Relaxed structures from a DFT study of these cases:
- a 2-atom Ag cluster on bare MgO(100)
- a single Ag adatom on bare MgO(100)
- a 3-atom Ag cluster on bare MgO(100)
- a 4-atom Ag cluster on bare MgO(100)
- a 5-atom Ag cluster on bare MgO(100)
- a 6-atom Ag cluster on bare MgO(100)

They can include metastable forms and reference structures, such as a clean host or a free molecule. Learned potentials proposed many of the starting structures, and made any amorphous part.

A slab (Ag2Mg48O48), relaxed in PBEsol with the first 32 atoms held:
98
Lattice="11.8655 0 0 0 11.8655 0 0 0 22.7" pbc="T T F"
O 1.465 1.476 2
O 4.431 1.476 2
O 7.398 1.476 2
O 10.364 1.476 2
Mg 2.948 2.96 2.04
Mg 5.915 2.96 2.04
Mg 8.881 2.96 2.04
Mg 11.847 2.96 2.04
O 1.465 4.443 2
O 4.431 4.443 2
O 7.398 4.443 2
O 10.364 4.443 2
Mg 2.948 5.926 2.04
Mg 5.915 5.926 2.04
Mg 8.881 5.926 2.04
Mg 11.847 5.926 2.04
O 1.465 7.409 2
O 4.431 7.409 2
O 7.398 7.409 2
O 10.364 7.409 2
Mg 2.948 8.892 2.04
Mg 5.915 8.892 2.04
Mg 8.881 8.892 2.04
Mg 11.847 8.892 2.04
O 1.465 10.376 2
O 4.431 10.376 2
O 7.398 10.376 2
O 10.364 10.376 2
Mg 2.948 11.859 2.04
Mg 5.915 11.859 2.04
Mg 8.881 11.859 2.04
Mg 11.847 11.859 2.04
Mg 1.462 1.473 4.133
Mg 4.431 1.475 4.137
Mg 7.401 1.473 4.134
Mg 10.364 1.476 4.136
O 2.953 2.964 4.142
O 5.91 2.964 4.142
O 8.88 2.959 4.134
O 11.848 2.959 4.134
Mg 1.463 4.443 4.137
Mg 4.431 4.443 4.121
Mg 7.399 4.443 4.138
Mg 10.364 4.443 4.135
O 2.953 5.921 4.142
O 5.91 5.921 4.142
O 8.88 5.926 4.134
O 11.848 5.926 4.134
Mg 1.462 7.413 4.134
Mg 4.431 7.411 4.137
Mg 7.401 7.412 4.134
Mg 10.364 7.41 4.136
O 2.948 8.892 4.134
O 5.915 8.892 4.133
O 8.882 8.893 4.133
O 11.847 8.893 4.132
Mg 1.464 10.376 4.136
Mg 4.431 10.376 4.135
Mg 7.398 10.376 4.136
Mg 10.364 10.376 4.134
O 2.948 11.859 4.134
O 5.915 11.859 4.134
O 8.882 11.858 4.133
O 11.847 11.858 4.133
Mg 2.918 2.929 6.236
Mg 5.945 2.929 6.236
Mg 8.886 2.959 6.232
Mg 11.842 2.959 6.231
Mg 8.886 5.926 6.232
Mg 11.842 5.926 6.232
Mg 2.918 5.956 6.236
Mg 5.945 5.956 6.236
Mg 2.948 8.898 6.231
Mg 5.915 8.897 6.231
Mg 8.883 8.894 6.229
Mg 11.845 8.894 6.229
Mg 2.948 11.854 6.231
Mg 5.915 11.854 6.231
Mg 8.883 11.857 6.229
Mg 11.845 11.857 6.229
O 1.459 1.47 6.264
O 4.431 1.478 6.263
O 7.404 1.47 6.264
O 10.364 1.476 6.269
O 1.467 4.443 6.263
O 4.431 4.443 6.299
O 7.396 4.443 6.263
O 10.364 4.443 6.268
O 1.459 7.415 6.264
O 4.431 7.407 6.263
O 7.404 7.416 6.264
O 10.364 7.409 6.269
O 1.465 10.376 6.269
O 4.431 10.376 6.268
O 7.398 10.376 6.269
O 10.364 10.375 6.269
Ag 4.436 4.442 8.498
Ag 4.447 4.44 11.016

A slab (Ag2Mg48O48), relaxed in rev-vdW-DF2 with the first 32 atoms held:
98
Lattice="11.8655 0 0 0 11.8655 0 0 0 22.7" pbc="T T F"
O 1.465 1.476 2
O 4.431 1.476 2
O 7.398 1.476 2
O 10.364 1.476 2
Mg 2.948 2.96 2.04
Mg 5.915 2.96 2.04
Mg 8.881 2.96 2.04
Mg 11.847 2.96 2.04
O 1.465 4.443 2
O 4.431 4.443 2
O 7.398 4.443 2
O 10.364 4.443 2
Mg 2.948 5.926 2.04
Mg 5.915 5.926 2.04
Mg 8.881 5.926 2.04
Mg 11.847 5.926 2.04
O 1.465 7.409 2
O 4.431 7.409 2
O 7.398 7.409 2
O 10.364 7.409 2
Mg 2.948 8.892 2.04
Mg 5.915 8.892 2.04
Mg 8.881 8.892 2.04
Mg 11.847 8.892 2.04
O 1.465 10.376 2
O 4.431 10.376 2
O 7.398 10.376 2
O 10.364 10.376 2
Mg 2.948 11.859 2.04
Mg 5.915 11.859 2.04
Mg 8.881 11.859 2.04
Mg 11.847 11.859 2.04
Mg 1.462 1.473 4.149
Mg 7.401 1.473 4.15
Mg 4.431 4.443 4.136
Mg 1.462 7.413 4.15
Mg 7.401 7.412 4.15
O 8.882 8.893 4.15
O 11.847 8.893 4.15
O 8.882 11.858 4.15
O 11.847 11.858 4.15
Mg 4.431 1.475 4.153
Mg 10.364 1.476 4.152
O 2.953 2.964 4.158
O 5.91 2.964 4.158
O 8.88 2.959 4.151
O 11.848 2.959 4.151
Mg 1.463 4.443 4.154
Mg 7.399 4.443 4.154
Mg 10.364 4.443 4.152
O 2.952 5.922 4.158
O 5.91 5.922 4.158
O 8.88 5.926 4.151
O 11.848 5.926 4.151
Mg 4.431 7.411 4.153
Mg 10.364 7.41 4.152
O 2.948 8.892 4.151
O 5.915 8.892 4.151
Mg 1.464 10.376 4.152
Mg 4.431 10.376 4.151
Mg 7.398 10.376 4.152
Mg 10.364 10.376 4.151
O 2.948 11.859 4.151
O 5.915 11.859 4.151
O 1.459 1.471 6.295
O 4.431 1.479 6.293
O 7.404 1.471 6.295
O 10.364 1.476 6.298
Mg 2.919 2.93 6.271
Mg 5.944 2.93 6.272
Mg 8.886 2.959 6.269
Mg 11.843 2.959 6.268
O 1.467 4.443 6.293
O 4.431 4.443 6.327
O 7.395 4.443 6.293
O 10.364 4.443 6.298
Mg 8.886 5.926 6.269
Mg 11.843 5.926 6.269
Mg 2.919 5.955 6.271
Mg 5.944 5.956 6.272
O 1.459 7.415 6.295
O 4.431 7.407 6.293
O 7.403 7.415 6.295
O 10.364 7.409 6.298
Mg 2.948 8.897 6.268
Mg 5.915 8.897 6.268
Mg 8.883 8.894 6.266
Mg 11.846 8.894 6.266
O 1.465 10.376 6.298
O 4.431 10.376 6.298
O 7.398 10.376 6.298
O 10.364 10.375 6.298
Mg 2.948 11.854 6.268
Mg 5.915 11.854 6.268
Mg 8.883 11.857 6.266
Mg 11.846 11.857 6.266
Ag 4.437 4.442 8.558
Ag 4.448 4.44 11.101

A slab (Ag3Mg48O48, net moment 1 μB), relaxed in r2SCAN+rVV10 with the first 32 atoms held:
99
Lattice="11.8655 0 0 0 11.8655 0 0 0 22.7" pbc="T T F"
O 1.465 1.476 2
O 4.431 1.476 2
O 7.398 1.476 2
O 10.364 1.476 2
Mg 2.948 2.96 2.04
Mg 5.915 2.96 2.04
Mg 8.881 2.96 2.04
Mg 11.847 2.96 2.04
O 1.465 4.443 2
O 4.431 4.443 2
O 7.398 4.443 2
O 10.364 4.443 2
Mg 2.948 5.926 2.04
Mg 5.915 5.926 2.04
Mg 8.881 5.926 2.04
Mg 11.847 5.926 2.04
O 1.465 7.409 2
O 4.431 7.409 2
O 7.398 7.409 2
O 10.364 7.409 2
Mg 2.948 8.892 2.04
Mg 5.915 8.892 2.04
Mg 8.881 8.892 2.04
Mg 11.847 8.892 2.04
O 1.465 10.376 2
O 4.431 10.376 2
O 7.398 10.376 2
O 10.364 10.376 2
Mg 2.948 11.859 2.04
Mg 5.915 11.859 2.04
Mg 8.881 11.859 2.04
Mg 11.847 11.859 2.04
Mg 1.47 1.471 4.117
Mg 4.431 1.476 4.121
Mg 7.394 1.472 4.119
Mg 10.364 1.473 4.122
O 2.948 2.958 4.119
O 5.916 2.959 4.121
O 8.885 2.964 4.128
O 11.841 2.963 4.126
Mg 1.468 4.446 4.123
Mg 4.429 4.444 4.121
Mg 7.394 4.443 4.123
Mg 10.366 4.444 4.103
O 2.948 5.926 4.121
O 5.916 5.926 4.12
O 8.885 5.92 4.126
O 11.841 5.92 4.129
Mg 1.469 7.413 4.118
Mg 4.429 7.41 4.123
Mg 7.393 7.414 4.118
Mg 10.367 7.412 4.123
O 2.95 8.895 4.117
O 5.914 8.893 4.118
O 8.879 8.892 4.119
O 11.847 8.892 4.121
Mg 1.466 10.374 4.123
Mg 4.431 10.375 4.12
Mg 7.397 10.375 4.121
Mg 10.365 10.374 4.121
O 2.949 11.858 4.119
O 5.915 11.858 4.119
O 8.881 11.86 4.121
O 11.847 11.86 4.12
O 1.471 1.47 6.234
O 4.431 1.476 6.238
O 7.392 1.471 6.236
O 10.365 1.479 6.239
Mg 0.016 2.925 6.196
Mg 8.849 2.928 6.205
Mg 2.954 2.96 6.205
Mg 5.908 2.959 6.205
O 1.463 4.435 6.223
O 4.432 4.442 6.238
O 7.4 4.444 6.239
Mg 2.951 5.928 6.22
Mg 5.906 5.928 6.206
Mg 0.023 5.967 6.225
Mg 8.847 5.96 6.197
O 1.477 7.422 6.214
O 4.433 7.41 6.237
O 7.391 7.415 6.234
O 10.357 7.407 6.225
Mg 2.95 8.895 6.208
Mg 5.912 8.894 6.203
Mg 8.881 8.898 6.205
Mg 11.849 8.896 6.218
O 1.466 10.377 6.237
O 4.433 10.377 6.237
O 7.397 10.376 6.238
O 10.363 10.376 6.238
Mg 2.95 11.856 6.203
Mg 5.912 11.856 6.203
Mg 8.88 11.852 6.206
Mg 11.849 11.851 6.206
O 10.35 4.429 6.282
Ag 10.518 4.593 8.463
Ag 0.538 6.401 9.216
Ag 10.889 4.95 10.963

A slab (Ag3Mg48O48, net moment 1 μB), relaxed in r2SCAN+rVV10 with the first 32 atoms held:
99
Lattice="11.8655 0 0 0 11.8655 0 0 0 22.7" pbc="T T F"
O 1.465 1.476 2
O 4.431 1.476 2
O 7.398 1.476 2
O 10.364 1.476 2
Mg 2.948 2.96 2.04
Mg 5.915 2.96 2.04
Mg 8.881 2.96 2.04
Mg 11.847 2.96 2.04
O 1.465 4.443 2
O 4.431 4.443 2
O 7.398 4.443 2
O 10.364 4.443 2
Mg 2.948 5.926 2.04
Mg 5.915 5.926 2.04
Mg 8.881 5.926 2.04
Mg 11.847 5.926 2.04
O 1.465 7.409 2
O 4.431 7.409 2
O 7.398 7.409 2
O 10.364 7.409 2
Mg 2.948 8.892 2.04
Mg 5.915 8.892 2.04
Mg 8.881 8.892 2.04
Mg 11.847 8.892 2.04
O 1.465 10.376 2
O 4.431 10.376 2
O 7.398 10.376 2
O 10.364 10.376 2
Mg 2.948 11.859 2.04
Mg 5.915 11.859 2.04
Mg 8.881 11.859 2.04
Mg 11.847 11.859 2.04
Mg 1.469 1.476 4.119
Mg 4.431 1.477 4.12
Mg 7.394 1.476 4.12
Mg 10.364 1.476 4.127
O 2.947 2.959 4.119
O 5.915 2.959 4.119
O 8.886 2.962 4.128
O 11.842 2.962 4.128
Mg 1.467 4.444 4.122
Mg 4.431 4.444 4.119
Mg 7.396 4.444 4.122
Mg 10.364 4.445 4.11
O 2.949 5.925 4.117
O 5.913 5.925 4.117
O 8.882 5.918 4.121
O 11.847 5.918 4.121
Mg 1.471 7.409 4.116
Mg 4.431 7.409 4.12
Mg 7.392 7.409 4.115
Mg 10.364 7.409 4.115
O 2.949 8.894 4.117
O 5.913 8.894 4.116
O 8.882 8.9 4.121
O 11.847 8.9 4.121
Mg 1.467 10.375 4.122
Mg 4.431 10.375 4.119
Mg 7.396 10.375 4.122
Mg 10.364 10.373 4.11
O 2.947 11.859 4.119
O 5.915 11.86 4.119
O 8.886 11.857 4.128
O 11.842 11.857 4.128
Mg 0.002 0.007 6.21
Mg 8.861 0.006 6.21
O 1.471 1.476 6.237
O 4.431 1.476 6.236
O 7.392 1.476 6.237
O 10.364 1.476 6.246
Mg 0.002 2.946 6.21
Mg 8.86 2.946 6.21
Mg 2.953 2.961 6.203
Mg 5.909 2.962 6.203
O 1.465 4.441 6.233
O 4.431 4.442 6.234
O 7.397 4.441 6.233
Mg 2.954 5.926 6.204
Mg 5.91 5.926 6.204
Mg 0.009 5.954 6.21
Mg 8.854 5.955 6.21
O 1.48 7.409 6.218
O 4.431 7.409 6.234
O 7.383 7.409 6.218
O 10.365 7.409 6.171
Mg 0.009 8.864 6.21
Mg 2.954 8.892 6.204
Mg 5.91 8.893 6.204
Mg 8.854 8.864 6.21
O 1.465 10.377 6.233
O 4.431 10.376 6.234
O 7.397 10.377 6.233
Mg 2.953 11.857 6.203
Mg 5.909 11.857 6.203
O 10.364 4.424 6.287
O 10.364 10.394 6.287
Ag 10.358 5.089 8.556
Ag 10.359 9.729 8.556
Ag 10.343 7.409 9.753

A slab (Ag3Mg48O48, net moment 1 μB), relaxed in r2SCAN+rVV10 with the first 32 atoms held:
99
Lattice="11.8655 0 0 0 11.8655 0 0 0 22.7" pbc="T T F"
O 1.465 1.476 2
O 4.431 1.476 2
O 7.398 1.476 2
O 10.364 1.476 2
Mg 2.948 2.96 2.04
Mg 5.915 2.96 2.04
Mg 8.881 2.96 2.04
Mg 11.847 2.96 2.04
O 1.465 4.443 2
O 4.431 4.443 2
O 7.398 4.443 2
O 10.364 4.443 2
Mg 2.948 5.926 2.04
Mg 5.915 5.926 2.04
Mg 8.881 5.926 2.04
Mg 11.847 5.926 2.04
O 1.465 7.409 2
O 4.431 7.409 2
O 7.398 7.409 2
O 10.364 7.409 2
Mg 2.948 8.892 2.04
Mg 5.915 8.892 2.04
Mg 8.881 8.892 2.04
Mg 11.847 8.892 2.04
O 1.465 10.376 2
O 4.431 10.376 2
O 7.398 10.376 2
O 10.364 10.376 2
Mg 2.948 11.859 2.04
Mg 5.915 11.859 2.04
Mg 8.881 11.859 2.04
Mg 11.847 11.859 2.04
Mg 1.458 1.469 4.113
Mg 4.434 1.472 4.111
Mg 7.401 1.476 4.124
Mg 10.365 1.472 4.123
O 2.951 2.961 4.127
O 5.911 2.952 4.125
O 8.879 2.961 4.121
O 11.85 2.969 4.124
Mg 1.46 4.446 4.112
Mg 4.436 4.448 4.117
Mg 7.401 4.444 4.12
Mg 10.363 4.442 4.124
O 2.941 5.923 4.125
O 5.918 5.929 4.116
O 8.883 5.926 4.121
O 11.85 5.923 4.126
Mg 1.464 7.412 4.124
Mg 4.433 7.412 4.12
Mg 7.399 7.41 4.121
Mg 10.363 7.412 4.121
O 2.95 8.891 4.12
O 5.915 8.894 4.121
O 8.88 8.891 4.119
O 11.846 8.888 4.12
Mg 1.461 10.376 4.123
Mg 4.43 10.374 4.124
Mg 7.401 10.374 4.121
Mg 10.366 10.377 4.124
O 2.958 11.862 4.126
O 5.911 11.863 4.127
O 8.877 11.858 4.12
O 11.844 11.855 4.118
O 1.464 1.477 6.176
O 7.396 1.477 6.245
O 10.355 1.477 6.227
Mg 11.825 2.943 6.219
Mg 2.951 2.969 6.189
Mg 5.934 2.979 6.21
Mg 8.882 2.959 6.208
O 4.439 4.45 6.202
O 7.402 4.446 6.238
O 10.364 4.445 6.244
Mg 2.965 5.944 6.212
Mg 5.918 5.93 6.202
Mg 8.879 5.928 6.206
Mg 11.831 5.943 6.208
O 1.465 7.407 6.244
O 4.434 7.413 6.238
O 7.398 7.409 6.239
O 10.362 7.41 6.241
Mg 2.947 8.892 6.208
Mg 5.916 8.89 6.206
Mg 8.882 8.893 6.205
Mg 11.846 8.897 6.209
O 1.465 10.365 6.224
O 4.433 10.376 6.244
O 7.399 10.373 6.241
O 10.359 10.371 6.234
Mg 2.929 11.834 6.221
Mg 5.933 11.841 6.207
Mg 11.839 11.85 6.242
Mg 8.886 11.857 6.209
O 4.45 1.463 6.305
O 1.451 4.46 6.296
Ag 3.878 2.014 8.674
Ag 2.042 3.883 8.708
Ag 1.26 1.253 8.889

A slab (Ag3Mg48O48, net moment 1 μB), relaxed in r2SCAN+rVV10 with the first 32 atoms held:
99
Lattice="11.8655 0 0 0 11.8655 0 0 0 22.7" pbc="T T F"
O 1.465 1.476 2
O 4.431 1.476 2
O 7.398 1.476 2
O 10.364 1.476 2
Mg 2.948 2.96 2.04
Mg 5.915 2.96 2.04
Mg 8.881 2.96 2.04
Mg 11.847 2.96 2.04
O 1.465 4.443 2
O 4.431 4.443 2
O 7.398 4.443 2
O 10.364 4.443 2
Mg 2.948 5.926 2.04
Mg 5.915 5.926 2.04
Mg 8.881 5.926 2.04
Mg 11.847 5.926 2.04
O 1.465 7.409 2
O 4.431 7.409 2
O 7.398 7.409 2
O 10.364 7.409 2
Mg 2.948 8.892 2.04
Mg 5.915 8.892 2.04
Mg 8.881 8.892 2.04
Mg 11.847 8.892 2.04
O 1.465 10.376 2
O 4.431 10.376 2
O 7.398 10.376 2
O 10.364 10.376 2
Mg 2.948 11.859 2.04
Mg 5.915 11.859 2.04
Mg 8.881 11.859 2.04
Mg 11.847 11.859 2.04
Mg 1.462 1.479 4.12
Mg 4.431 1.48 4.114
Mg 7.4 1.479 4.121
Mg 10.364 1.477 4.12
O 2.95 2.956 4.125
O 5.912 2.956 4.125
O 8.881 2.96 4.119
O 11.847 2.96 4.119
Mg 1.463 4.445 4.119
Mg 4.431 4.444 4.121
Mg 7.4 4.445 4.119
Mg 10.364 4.443 4.12
O 2.947 5.926 4.118
O 5.916 5.926 4.118
O 8.882 5.926 4.118
O 11.846 5.926 4.118
Mg 1.463 7.407 4.119
Mg 4.431 7.407 4.121
Mg 7.4 7.407 4.119
Mg 10.364 7.409 4.121
O 2.951 8.896 4.125
O 5.912 8.896 4.125
O 8.881 8.892 4.119
O 11.847 8.892 4.119
Mg 1.462 10.373 4.121
Mg 4.431 10.372 4.114
Mg 7.4 10.373 4.121
Mg 10.364 10.375 4.12
O 2.956 11.859 4.132
O 5.907 11.859 4.132
O 8.879 11.859 4.12
O 11.849 11.859 4.12
O 1.463 1.48 6.231
O 4.432 1.483 6.248
O 7.4 1.48 6.231
O 10.364 1.476 6.238
Mg 2.927 2.989 6.213
Mg 5.935 2.989 6.213
Mg 8.885 2.962 6.205
Mg 11.843 2.962 6.205
O 1.46 4.447 6.234
O 4.431 4.444 6.227
O 7.402 4.447 6.234
O 10.364 4.443 6.238
Mg 2.948 5.926 6.206
Mg 5.914 5.926 6.206
Mg 8.883 5.926 6.204
Mg 11.845 5.926 6.204
O 1.46 7.405 6.234
O 4.431 7.408 6.228
O 7.402 7.405 6.234
O 10.364 7.409 6.238
Mg 2.927 8.863 6.213
Mg 5.936 8.863 6.212
Mg 8.885 8.89 6.205
Mg 11.843 8.89 6.205
O 1.463 10.372 6.231
O 4.432 10.369 6.249
O 7.399 10.372 6.232
O 10.364 10.376 6.238
Mg 2.902 11.86 6.211
Mg 5.96 11.859 6.21
Mg 8.889 11.859 6.206
Mg 11.839 11.859 6.205
Ag 4.429 1.413 8.573
Ag 4.422 10.442 8.567
Ag 4.414 11.852 10.753

A slab (Ag3Mg48O48, net moment 1 μB), relaxed in r2SCAN+rVV10 with the first 32 atoms held:
99
Lattice="11.8655 0 0 0 11.8655 0 0 0 22.7" pbc="T T F"
O 1.465 1.476 2
O 4.431 1.476 2
O 7.398 1.476 2
O 10.364 1.476 2
Mg 2.948 2.96 2.04
Mg 5.915 2.96 2.04
Mg 8.881 2.96 2.04
Mg 11.847 2.96 2.04
O 1.465 4.443 2
O 4.431 4.443 2
O 7.398 4.443 2
O 10.364 4.443 2
Mg 2.948 5.926 2.04
Mg 5.915 5.926 2.04
Mg 8.881 5.926 2.04
Mg 11.847 5.926 2.04
O 1.465 7.409 2
O 4.431 7.409 2
O 7.398 7.409 2
O 10.364 7.409 2
Mg 2.948 8.892 2.04
Mg 5.915 8.892 2.04
Mg 8.881 8.892 2.04
Mg 11.847 8.892 2.04
O 1.465 10.376 2
O 4.431 10.376 2
O 7.398 10.376 2
O 10.364 10.376 2
Mg 2.948 11.859 2.04
Mg 5.915 11.859 2.04
Mg 8.881 11.859 2.04
Mg 11.847 11.859 2.04
Mg 1.466 1.477 4.12
Mg 4.43 1.478 4.12
Mg 7.395 1.479 4.119
Mg 10.365 1.477 4.124
O 2.948 2.96 4.119
O 5.914 2.961 4.119
O 8.881 2.96 4.119
O 11.848 2.958 4.119
Mg 1.466 4.442 4.121
Mg 4.43 4.442 4.12
Mg 7.397 4.442 4.124
Mg 10.367 4.44 4.119
O 2.95 5.925 4.119
O 5.918 5.929 4.126
O 8.877 5.93 4.124
O 11.849 5.924 4.117
Mg 1.468 7.407 4.119
Mg 4.431 7.409 4.124
Mg 7.394 7.405 4.107
Mg 10.368 7.406 4.12
O 2.948 8.892 4.119
O 5.918 8.888 4.124
O 8.881 8.892 4.123
O 11.844 8.897 4.124
Mg 1.466 10.376 4.124
Mg 4.428 10.378 4.119
Mg 7.394 10.379 4.12
Mg 10.368 10.38 4.107
O 2.946 11.859 4.119
O 5.913 11.86 4.117
O 8.886 11.855 4.125
O 11.844 11.855 4.127
Mg 0.001 0.012 6.218
Mg 8.858 0.019 6.212
O 1.468 1.479 6.237
O 4.431 1.477 6.236
O 7.393 1.481 6.233
O 10.363 1.476 6.235
Mg 2.948 2.959 6.203
Mg 5.913 2.958 6.205
Mg 8.881 2.959 6.207
Mg 11.848 2.961 6.205
O 1.466 4.442 6.236
O 4.428 4.44 6.237
O 7.399 4.443 6.236
O 10.369 4.438 6.233
Mg 2.947 5.924 6.205
Mg 5.896 5.907 6.218
Mg 8.904 5.9 6.212
Mg 11.852 5.922 6.204
O 1.47 7.404 6.233
O 4.431 7.41 6.235
O 10.367 7.407 6.214
Mg 0.007 8.87 6.212
Mg 2.948 8.892 6.207
Mg 5.888 8.915 6.212
Mg 8.881 8.892 6.185
O 1.465 10.374 6.235
O 4.427 10.381 6.233
O 7.395 10.378 6.213
Mg 2.95 11.86 6.205
Mg 5.91 11.863 6.203
O 7.389 7.4 6.263
O 10.373 10.384 6.263
Ag 7.729 7.744 8.546
Ag 10.029 10.043 8.546
Ag 8.877 8.896 10.557

A slab (Ag3Mg48O48, net moment 1 μB), relaxed in PBEsol with the first 32 atoms held:
99
Lattice="11.8655 0 0 0 11.8655 0 0 0 22.7" pbc="T T F"
O 1.465 1.476 2
O 4.431 1.476 2
O 7.398 1.476 2
O 10.364 1.476 2
Mg 2.948 2.96 2.04
Mg 5.915 2.96 2.04
Mg 8.881 2.96 2.04
Mg 11.847 2.96 2.04
O 1.465 4.443 2
O 4.431 4.443 2
O 7.398 4.443 2
O 10.364 4.443 2
Mg 2.948 5.926 2.04
Mg 5.915 5.926 2.04
Mg 8.881 5.926 2.04
Mg 11.847 5.926 2.04
O 1.465 7.409 2
O 4.431 7.409 2
O 7.398 7.409 2
O 10.364 7.409 2
Mg 2.948 8.892 2.04
Mg 5.915 8.892 2.04
Mg 8.881 8.892 2.04
Mg 11.847 8.892 2.04
O 1.465 10.376 2
O 4.431 10.376 2
O 7.398 10.376 2
O 10.364 10.376 2
Mg 2.948 11.859 2.04
Mg 5.915 11.859 2.04
Mg 8.881 11.859 2.04
Mg 11.847 11.859 2.04
Mg 1.469 1.476 4.134
Mg 4.431 1.476 4.135
Mg 7.394 1.476 4.134
Mg 10.364 1.476 4.142
O 2.947 2.959 4.132
O 5.915 2.959 4.132
O 8.886 2.962 4.143
O 11.842 2.962 4.142
Mg 1.467 4.444 4.136
Mg 4.431 4.444 4.133
Mg 7.396 4.444 4.137
Mg 10.364 4.445 4.125
O 2.949 5.925 4.13
O 5.913 5.925 4.13
O 8.882 5.918 4.136
O 11.846 5.917 4.136
Mg 1.47 7.409 4.13
Mg 4.431 7.409 4.135
Mg 7.392 7.409 4.13
Mg 10.364 7.409 4.128
O 2.949 8.894 4.13
O 5.914 8.894 4.13
O 8.882 8.901 4.136
O 11.846 8.901 4.136
Mg 1.467 10.375 4.136
Mg 4.431 10.375 4.133
Mg 7.396 10.375 4.137
Mg 10.364 10.373 4.125
O 2.947 11.86 4.132
O 5.916 11.86 4.132
O 8.886 11.856 4.143
O 11.842 11.856 4.143
Mg 0.003 0.007 6.238
Mg 8.86 0.007 6.238
Mg 0.003 2.946 6.238
Mg 8.86 2.946 6.238
Mg 2.953 2.961 6.229
Mg 5.909 2.961 6.229
Mg 2.954 5.926 6.229
Mg 5.909 5.926 6.229
Mg 0.009 5.955 6.238
Mg 8.854 5.955 6.239
O 1.482 7.409 6.247
O 7.381 7.409 6.247
O 10.364 7.409 6.194
Mg 0.009 8.864 6.238
Mg 2.954 8.892 6.229
Mg 5.909 8.893 6.229
Mg 8.853 8.863 6.239
Mg 2.954 11.857 6.229
Mg 5.909 11.857 6.229
O 1.472 1.476 6.268
O 4.431 1.476 6.267
O 7.391 1.476 6.268
O 10.364 1.476 6.274
O 1.466 4.441 6.262
O 4.431 4.442 6.265
O 7.397 4.441 6.262
O 10.364 4.422 6.322
O 4.431 7.409 6.265
O 1.466 10.377 6.262
O 4.431 10.376 6.265
O 7.397 10.377 6.262
O 10.364 10.396 6.322
Ag 10.358 5.099 8.58
Ag 10.359 9.72 8.58
Ag 10.345 7.409 9.786

A slab (Ag3Mg48O48, net moment 1 μB), relaxed in rev-vdW-DF2 with the first 32 atoms held:
99
Lattice="11.8655 0 0 0 11.8655 0 0 0 22.7" pbc="T T F"
O 1.465 1.476 2
O 4.431 1.476 2
O 7.398 1.476 2
O 10.364 1.476 2
Mg 2.948 2.96 2.04
Mg 5.915 2.96 2.04
Mg 8.881 2.96 2.04
Mg 11.847 2.96 2.04
O 1.465 4.443 2
O 4.431 4.443 2
O 7.398 4.443 2
O 10.364 4.443 2
Mg 2.948 5.926 2.04
Mg 5.915 5.926 2.04
Mg 8.881 5.926 2.04
Mg 11.847 5.926 2.04
O 1.465 7.409 2
O 4.431 7.409 2
O 7.398 7.409 2
O 10.364 7.409 2
Mg 2.948 8.892 2.04
Mg 5.915 8.892 2.04
Mg 8.881 8.892 2.04
Mg 11.847 8.892 2.04
O 1.465 10.376 2
O 4.431 10.376 2
O 7.398 10.376 2
O 10.364 10.376 2
Mg 2.948 11.859 2.04
Mg 5.915 11.859 2.04
Mg 8.881 11.859 2.04
Mg 11.847 11.859 2.04
Mg 1.469 1.476 4.15
O 2.948 2.959 4.15
O 5.915 2.959 4.149
Mg 4.431 4.444 4.149
Mg 10.364 4.445 4.14
O 2.949 5.925 4.148
O 5.913 5.925 4.148
Mg 1.469 7.409 4.148
Mg 7.394 7.409 4.149
Mg 10.364 7.409 4.148
O 2.949 8.893 4.148
O 5.913 8.893 4.147
Mg 4.431 10.375 4.149
Mg 10.364 10.373 4.139
O 2.948 11.86 4.15
O 5.915 11.86 4.15
Mg 4.431 1.476 4.151
Mg 7.394 1.476 4.15
Mg 10.364 1.476 4.157
O 8.886 2.962 4.159
O 11.843 2.962 4.159
Mg 1.466 4.444 4.153
Mg 7.396 4.444 4.154
O 8.882 5.918 4.153
O 11.847 5.918 4.153
Mg 4.431 7.409 4.151
O 8.882 8.901 4.153
O 11.847 8.901 4.152
Mg 1.466 10.374 4.153
Mg 7.396 10.374 4.153
O 8.886 11.857 4.159
O 11.843 11.857 4.159
O 10.364 7.409 6.229
Mg 0.002 0.007 6.272
Mg 8.861 0.007 6.273
O 1.472 1.476 6.299
O 4.431 1.476 6.297
O 7.391 1.476 6.299
O 10.364 1.476 6.305
Mg 0.002 2.946 6.272
Mg 8.861 2.946 6.273
Mg 2.953 2.961 6.266
Mg 5.909 2.961 6.266
O 1.465 4.441 6.294
O 4.431 4.443 6.296
O 7.397 4.441 6.293
O 10.364 4.422 6.35
Mg 2.953 5.926 6.267
Mg 5.91 5.926 6.267
Mg 0.007 5.952 6.278
Mg 8.856 5.953 6.278
O 1.478 7.409 6.283
O 4.431 7.409 6.296
O 7.384 7.409 6.283
Mg 0.006 8.866 6.278
Mg 2.953 8.892 6.267
Mg 5.91 8.892 6.267
Mg 8.856 8.866 6.278
O 1.465 10.377 6.294
O 4.431 10.376 6.296
O 7.397 10.377 6.293
O 10.364 10.396 6.35
Mg 2.953 11.857 6.266
Mg 5.909 11.857 6.266
Ag 10.359 5.069 8.665
Ag 10.359 9.749 8.665
Ag 10.347 7.409 9.9
